Relaxed structures: amorphous La84Zr16 oxide

A learned potential made each cell by melting and quenching, and DFT then relaxed it at 0 K.

A cell of the glass, with its volume free (La32O60Zr6), relaxed in r2SCAN+rVV10:
98
Lattice="11.7429 0 0 0 11.7429 0 0 0 11.7429" pbc="T T T"
O 8.142 7.124 0.203
O 8.73 0.168 0.488
O 6.332 2.119 0.636
La 7.847 4.644 0.602
O 3.168 2.827 0.675
O 0.155 2.721 0.883
Zr 4.58 1.334 1.255
O 9.077 2.88 1.295
O 10.434 5.246 1.319
O 2.954 11.627 1.304
O 2.243 5.873 1.379
La 4.549 6.672 1.447
O 10.775 8.056 1.448
La 10.424 10.46 1.383
La 1.304 7.994 1.702
La 6.765 9.069 1.721
O 3.798 8.89 1.816
O 5.754 11.358 1.813
O 4.992 4.567 2.021
Zr 10.763 3.454 2.374
La 7.847 1.205 2.466
O 6.971 6.726 2.481
O 8.453 10.184 2.69
La 9.352 6.786 3.092
La 3.004 3.772 3.179
O 4.155 1.527 3.276
O 9.968 1.855 3.474
O 11.704 10.525 3.465
La 3.987 10.602 3.494
O 0.748 3.153 3.66
O 7.075 3.038 3.924
O 4.203 6.731 3.86
O 10.379 4.785 4.019
La 6.087 5.244 4.187
O 0.824 7.149 4.185
O 6.147 9.452 4.266
La 0.02 0.91 4.473
O 9.46 8.513 4.75
Zr 7.972 10.067 4.691
O 7.726 0.28 4.902
O 8.108 5.869 4.989
O 2.564 9.202 5.044
O 2.196 5.133 5.064
Zr 2.8 7.148 5.116
La 5.538 1.718 5.303
O 4.502 3.775 5.292
Zr 0.189 5.236 5.259
La 8.876 3.336 5.433
La 11.675 9.026 5.422
O 4.449 11.328 5.974
O 10.275 1.691 6.326
O 0.433 11.285 6.296
O 11.07 6.573 6.483
O 8.059 9.782 6.738
La 8.651 7.171 6.833
O 7.186 2.326 6.878
O 0.451 4.057 6.898
O 3.225 6.76 7.018
O 2.716 1.859 7.135
La 2.44 10.581 7.129
La 3.04 4.21 7.178
La 5.677 9.53 7.169
O 8.89 4.685 7.434
La 8.506 0.385 7.523
O 6.515 7.431 7.753
La 0.367 1.716 7.85
O 0.963 8.908 7.877
O 6.278 11.352 8.501
La 4.306 0.999 8.615
La 10.751 5.099 8.673
La 7.316 3.688 8.825
O 3.856 9.464 8.8
O 10.445 0.331 8.911
O 4.765 3.245 8.854
La 2.402 7.421 9.23
O 1.876 0.099 9.288
O 9.178 7.061 9.282
O 7.994 1.608 9.584
O 2.42 5.022 9.577
La 11.668 10.247 9.638
O 0.131 3.016 9.808
La 6.614 7.398 10.036
O 9.157 4.149 10.37
O 11.712 6.532 10.463
O 6.392 5.094 10.607
La 4.241 4.345 10.836
O 4.282 7.006 10.817
La 6.875 0.032 10.884
O 4.442 0.585 10.915
La 9.972 1.88 10.93
O 9.963 9.364 10.939
Zr 9.971 7.428 11.173
O 1.644 8.933 11.257
O 6.152 9.419 11.272
La 3.747 9.941 11.304
La 1.692 1.15 11.495
La 0.827 4.692 11.554
O 11.575 11.698 11.58

A cell of the glass, with its volume free (La32O60Zr6), relaxed in r2SCAN+rVV10:
98
Lattice="11.7389 0 0 0 11.7389 0 0 0 11.7389" pbc="T T T"
O 0.437 5.922 0.041
O 9.92 1.962 0.243
La 5.838 7.34 0.254
O 10.423 8.417 0.347
O 4.56 5.332 0.636
O 9.629 10.869 0.745
La 11.578 3.508 0.758
O 1.547 9.051 0.811
La 5.408 11.25 0.813
La 0.502 11.101 0.948
O 4.902 2.12 1.246
O 7.805 8.802 1.204
O 7.258 0.721 1.529
O 2.166 3.996 1.52
O 7.556 3.476 1.59
O 4.976 9.046 1.606
O 2.879 11.443 1.68
La 0.436 7.199 1.905
O 0.422 1.596 2.094
Zr 9.598 9.199 2.207
O 6.605 6.346 2.257
La 9.442 0.947 2.358
La 2.845 1.835 2.386
La 8.597 5.143 2.666
Zr 6.396 2.224 2.791
O 10.859 4.373 2.836
O 2.504 7.198 2.784
La 3.967 5.464 2.992
O 9.878 7.345 2.998
La 3.131 9.426 2.963
O 11.232 10.162 3.086
La 6.732 8.304 3.474
O 8.608 10.301 3.714
O 5.09 1.039 3.857
O 5.597 3.812 3.947
O 7.894 1.657 4.069
La 0.349 2.92 4.356
O 5.286 9.87 4.367
O 2.64 4.103 4.624
O 10.535 1.096 4.674
O 2.239 1.405 4.712
O 5.046 6.9 4.677
O 8.567 4.497 4.948
Zr 10.416 10.721 5.094
La 6.829 11.465 5.14
O 2.591 9.593 5.333
La 4.244 2.574 5.413
O 7.888 7.423 5.355
La 10.151 6.311 5.453
O 0.687 6.55 5.542
La 6.58 5.468 5.765
O 10.42 8.787 5.92
La 8.96 2.327 6.203
La 4.578 8.653 6.293
O 11.206 3.759 6.38
O 0.257 10.875 6.445
O 8.971 11.219 6.375
La 2.406 11.715 6.474
O 6.589 1.724 6.702
La 2.025 5.184 6.669
La 1.011 8.52 6.704
O 4.718 4.299 7.032
O 6.411 9.995 7.071
O 3.104 7.088 7.317
La 8.422 8.758 7.365
O 9.579 6.589 7.723
O 4.199 1.418 7.838
O 6.582 6.911 7.818
O 7.423 4.129 7.95
O 1.194 1.432 8.104
O 3.532 10.174 8.053
Zr 5.767 2.842 8.226
O 9.827 1.65 8.616
La 11.303 11.406 8.641
La 11.39 3.437 8.761
O 0.974 5.476 8.833
La 4.712 6.087 8.815
La 5.56 11.237 8.843
Zr 8.188 5.74 9.038
O 0.534 8.907 8.989
O 9.363 10.538 9.56
O 4.341 3.741 9.739
La 2.694 1.483 9.839
O 6.459 1.806 9.853
O 8.562 7.751 9.91
O 9.765 4.906 9.973
La 11.135 6.989 9.956
La 2.551 9.397 10.278
O 6.639 5.653 10.393
O 3.887 7.432 10.495
O 1.111 11.462 10.461
La 8.588 0.925 10.562
O 1.247 3.109 10.594
O 4.081 11.306 10.613
O 6.915 10.47 10.77
Zr 8.712 9.378 11.1
La 2.55 5.068 11.185
La 5.985 3.665 11.556

A cell of the glass, with its volume free (La32O60Zr6), relaxed in r2SCAN+rVV10:
98
Lattice="11.7009 0 0 0 11.7009 0 0 0 11.7009" pbc="T T T"
O 8.993 7.823 0.018
La 0.348 2.487 0.063
O 3.97 0.95 0.186
Zr 2.384 11.383 0.19
O 8.441 11.612 0.226
La 1.598 5.431 0.311
O 10.935 5.435 0.419
O 4.016 9.91 0.364
La 5.416 3.975 0.788
La 6.649 7.518 0.882
La 6.107 11.231 0.974
La 11.082 7.99 1.227
Zr 3.003 8.432 1.195
O 10.065 2.544 1.366
O 1.369 0.954 1.507
O 6.623 2.075 1.531
O 2.977 3.905 1.527
O 1.669 9.849 1.711
O 5.511 5.7 2.11
La 10.009 0.238 2.17
La 9.432 4.804 2.307
O 6.737 9.38 2.331
O 1.384 6.499 2.505
La 3.442 1.793 2.63
O 10.588 9.75 2.564
O 7.925 6.683 2.691
O 4.019 8.056 2.822
O 5.033 0.107 2.963
La 3.437 5.681 3.262
O 10.475 6.863 3.285
La 8.675 8.725 3.645
O 8.384 0.02 3.807
O 4.899 3.464 3.943
La 6.713 1.759 4.038
O 7.954 3.919 4.011
O 11.246 0.543 4.088
O 10.882 4.177 4.078
La 5.181 9.772 4.247
La 0.769 9.972 4.249
La 6.51 5.79 4.357
Zr 0.262 5.979 4.384
O 2.774 1.692 4.825
O 1.815 4.666 4.934
O 2.925 9.934 5.04
O 6.914 8.204 5.085
La 0.627 2.332 5.158
O 0.912 7.758 5.225
O 4.333 6.169 5.395
O 10.044 9.451 5.529
O 5.522 0.219 5.676
La 9.747 0.008 5.808
La 9.24 4.217 5.984
La 3.832 3.794 6.126
O 11.078 5.76 6.334
O 0.729 11.688 6.441
La 3.173 0.051 6.456
O 8.297 1.934 6.524
O 7.311 5.486 6.646
La 2.934 7.731 6.629
O 10.948 2.691 7.058
La 10.791 7.934 7.133
O 4.685 9.061 7.142
La 6.851 7.968 7.376
O 2.211 2.568 7.504
La 6.48 0.62 7.71
O 5.246 2.833 7.735
O 0.992 9.114 7.8
O 3.01 5.402 7.968
La 0.775 4.489 8.104
O 9.752 0.04 8.229
Zr 9.497 2.118 8.446
O 6.984 10.15 8.462
O 4.273 0.164 8.639
O 9.224 4.225 8.583
O 8.918 7.769 8.627
La 6.749 4.312 8.714
La 0.35 11.426 8.781
O 5.769 6.626 9.115
O 0.095 6.633 9.207
O 3.061 7.834 9.174
O 7.614 2.058 9.335
La 3.441 2.259 9.518
La 4.639 9.688 9.522
Zr 3.993 6.067 9.665
Zr 1.11 8.427 9.743
O 11.129 9.559 10.138
O 10.478 1.97 10.18
O 1.592 3.924 10.221
O 4.722 4.189 10.228
La 9.529 6.055 10.236
La 8.646 9.822 10.155
O 2.148 10.187 10.2
O 1.523 0.974 10.457
O 6.479 9.378 11.08
O 7.633 4.658 11.392
La 8.321 2.255 11.568
O 3.795 6.661 11.684
O 1.351 7.733 11.681
